Relaxed structures from a DFT study of the etch step COF2(g) → COF (on 2 Si) + F (on 1 Si) (COF2 breaking its C-F bond) on bare Si(100), with buckled dimers (p(2×2))

They can include metastable forms and reference structures, such as a clean host or a free molecule. Learned potentials proposed many of the starting structures, and made any amorphous part.

A slab (CF2H16OSi56), relaxed in r2SCAN+rVV10 with the first 32 atoms held:
76
Lattice="10.8715 0 0 0 10.8715 0 0 0 25" pbc="T T F"
H 0.814 0.797 6.007
H 6.227 0.815 6
H 1.92 1.904 6.007
H 7.338 1.927 6
H 3.515 3.532 6.007
H 8.969 3.509 6
H 4.622 4.638 6.007
H 10.08 4.62 6
H 6.25 6.233 6.007
H 0.791 6.251 6
H 7.356 7.339 6.007
H 1.903 7.362 6
H 3.533 8.945 6
H 8.951 8.968 6.007
H 4.644 10.056 6
H 10.057 10.074 6.007
Si 0 0 6.928
Si 5.436 0 6.928
Si 2.718 2.718 6.928
Si 8.154 2.718 6.928
Si 0 5.436 6.928
Si 5.436 5.436 6.928
Si 2.718 8.154 6.928
Si 8.154 8.154 6.928
Si 4.077 1.359 8.287
Si 9.513 1.359 8.287
Si 1.359 4.077 8.287
Si 6.795 4.077 8.287
Si 4.077 6.795 8.287
Si 9.513 6.795 8.287
Si 1.359 9.513 8.287
Si 6.795 9.513 8.287
Si 5.464 2.701 9.639
Si 8.186 5.412 9.642
Si 2.668 5.465 9.636
Si 0.018 8.115 9.646
Si 5.394 8.219 9.634
Si 8.149 10.845 9.648
Si 0.003 2.741 9.655
Si 2.727 10.864 9.653
Si 4.045 4.081 10.888
Si 6.8 6.844 10.857
Si 6.806 1.324 11.039
Si 1.384 1.376 10.973
Si 9.513 9.458 10.969
Si 9.553 4.089 11.088
Si 1.327 6.78 11.102
Si 4.053 9.538 11.107
Si 5.374 5.548 12.108
Si 2.764 2.74 12.313
Si 8.168 8.037 12.322
Si 0.005 10.86 12.266
Si 8.191 2.661 12.389
Si 5.414 0.06 12.492
Si 2.664 8.175 12.48
Si 0.022 5.413 12.574
Si 6.68 4.139 13.359
Si 3.963 6.657 13.727
Si 6.82 9.481 13.724
Si 9.622 1.338 13.766
Si 1.525 4.025 13.81
Si 1.195 9.503 13.791
Si 4.142 1.544 13.879
Si 9.458 6.8 13.915
Si 2.058 0.679 14.533
Si 5.971 7.484 14.463
Si 8.904 10.119 14.526
Si 7.517 5.702 14.83
Si 5.043 3.528 14.909
Si 0.501 2.267 15.034
Si 3.169 5.029 15.218
Si 10.435 8.537 15.244
F 7.318 2.697 16.263
O 7.129 4.928 16.291
C 6.411 3.74 16.367
F 5.912 3.671 17.619
